Relaxed structures: P63/mmc Ho(10-10) on P-6m2 WC(11-20)

4 cells of Ho(10-10) on 6 of WC(11-20), with [0001] along [0001]; the film is strained by +5.0% and +2.2% in the plane and −2.5% along its normal. The learned potential PET-MAD placed the film on the substrate, for up to three pairs of terminations. DFT then relaxed up to 6 Å on each side of the interface, with the rest of the substrate held and the rest of the film rigid, and the same atoms of each slab alone.

The interface (C48Ho32W48), relaxed in r2SCAN+rVV10:
128
Lattice="5.6658 0 0 0 15.0944 0 0 0 35.84" pbc="T T F"
C 1.417 0.961 6.928
C 4.25 0.961 6.928
W 0 2.423 6.895
W 2.833 2.423 6.895
C 1.417 5.992 6.928
C 4.25 5.992 6.928
W 0 7.454 6.895
W 2.833 7.454 6.895
C 1.417 11.024 6.928
C 4.25 11.024 6.928
W 0 12.486 6.895
W 2.833 12.486 6.895
W 0.001 0.006 8.192
W 2.834 0.006 8.192
C 1.415 3.365 8.223
C 4.248 3.365 8.223
W 0.001 5.037 8.192
W 2.834 5.037 8.192
C 1.415 8.396 8.223
C 4.248 8.396 8.223
W 0.001 10.069 8.192
W 2.834 10.069 8.192
C 1.415 13.428 8.223
C 4.248 13.428 8.223
C 1.415 0.836 9.693
C 4.248 0.836 9.693
W 0 2.526 9.693
W 2.833 2.526 9.693
C 1.415 5.867 9.693
C 4.248 5.867 9.693
W 0 7.557 9.693
W 2.833 7.557 9.693
C 1.415 10.899 9.693
C 4.248 10.899 9.693
W 0 12.589 9.693
W 2.833 12.589 9.693
W 0.001 0 11.137
W 2.834 0 11.137
C 1.414 3.351 11.142
C 4.247 3.351 11.142
W 0.001 5.031 11.137
W 2.834 5.031 11.137
C 1.414 8.382 11.142
C 4.247 8.382 11.142
W 0.001 10.063 11.137
W 2.834 10.063 11.137
C 1.414 13.414 11.142
C 4.247 13.414 11.142
C 4.249 0.849 12.583
C 1.416 0.85 12.584
W 0 2.523 12.607
W 2.832 2.523 12.607
C 1.417 5.871 12.593
C 4.249 5.869 12.596
W 2.833 7.543 12.604
W 5.665 7.543 12.604
C 1.416 10.901 12.58
C 4.249 10.904 12.579
W 0 12.581 12.588
W 2.832 12.581 12.588
W 0 0.015 14.029
W 2.833 0.015 14.029
C 1.416 8.38 14.048
W 0.002 10.064 14.021
W 2.831 10.064 14.021
C 1.416 13.427 14.023
C 4.249 13.422 14.03
C 1.416 3.354 14.081
C 4.249 3.355 14.061
W 0.001 5.039 14.054
W 2.832 5.039 14.054
C 4.249 8.375 14.065
C 4.249 0.845 15.497
C 1.417 0.852 15.506
C 1.416 5.888 15.522
C 4.25 5.879 15.518
C 1.416 10.936 15.459
C 4.249 10.912 15.473
W 2.84 12.581 15.489
W 5.659 12.58 15.489
W 2.838 2.52 15.558
W 5.661 2.521 15.558
W 2.837 7.554 15.558
W 5.662 7.554 15.558
C 1.417 8.584 16.72
C 1.416 13.531 16.722
C 4.249 3.489 16.799
W 2.842 10.05 16.846
W 5.656 10.05 16.846
W 2.838 4.992 16.905
W 5.661 4.992 16.905
C 4.248 13.462 16.888
W 2.844 15.003 16.854
W 5.655 15.003 16.853
C 1.416 3.456 16.961
C 4.249 8.486 16.984
Ho 1.425 12.216 18.52
Ho 1.416 1.665 18.581
Ho 1.418 7.752 18.735
Ho 4.251 6.861 18.833
Ho 4.249 2.48 18.857
Ho 4.259 10.18 19.525
Ho 4.258 14.11 19.485
Ho 1.419 4.652 19.621
Ho 1.431 10.31 21.527
Ho 1.43 14.086 21.505
Ho 1.433 2.46 21.738
Ho 1.434 6.805 21.841
Ho 4.265 4.632 22.247
Ho 4.266 8.469 22.429
Ho 4.263 12.194 22.415
Ho 4.265 0.805 22.477
Ho 1.431 0.863 24.552
Ho 1.431 4.637 24.552
Ho 1.431 8.41 24.552
Ho 1.431 12.184 24.552
Ho 4.266 2.753 25.528
Ho 4.266 6.526 25.528
Ho 4.266 10.3 25.528
Ho 4.266 14.073 25.528
Ho 1.432 2.743 27.537
Ho 1.432 6.517 27.537
Ho 1.432 10.29 27.537
Ho 1.432 14.064 27.537
Ho 4.263 0.86 28.527
Ho 4.263 4.634 28.527
Ho 4.263 8.407 28.527
Ho 4.263 12.181 28.527

The strained slab of P63/mmc Ho(10-10) alone (Ho32), relaxed in r2SCAN+rVV10:
32
Lattice="5.6658 0 0 0 15.0944 0 0 0 24" pbc="T T F"
Ho 1.432 1.522 7.083
Ho 1.432 5.296 7.083
Ho 1.432 9.069 7.083
Ho 1.432 12.843 7.083
Ho 4.265 3.409 8.076
Ho 4.265 7.182 8.076
Ho 4.265 10.956 8.076
Ho 4.265 14.73 8.076
Ho 1.432 3.409 9.98
Ho 1.432 7.183 9.98
Ho 1.432 10.956 9.98
Ho 1.432 14.73 9.98
Ho 4.265 1.522 10.966
Ho 4.265 5.296 10.966
Ho 4.265 9.07 10.966
Ho 4.265 12.843 10.966
Ho 1.433 1.522 13.099
Ho 1.433 5.296 13.099
Ho 1.433 9.069 13.099
Ho 1.433 12.843 13.099
Ho 4.268 3.412 14.075
Ho 4.268 7.185 14.075
Ho 4.268 10.959 14.075
Ho 4.268 14.732 14.075
Ho 1.434 3.402 16.084
Ho 1.434 7.175 16.084
Ho 1.434 10.949 16.084
Ho 1.434 14.723 16.084
Ho 4.266 1.519 17.074
Ho 4.266 5.293 17.074
Ho 4.266 9.066 17.074
Ho 4.266 12.84 17.074
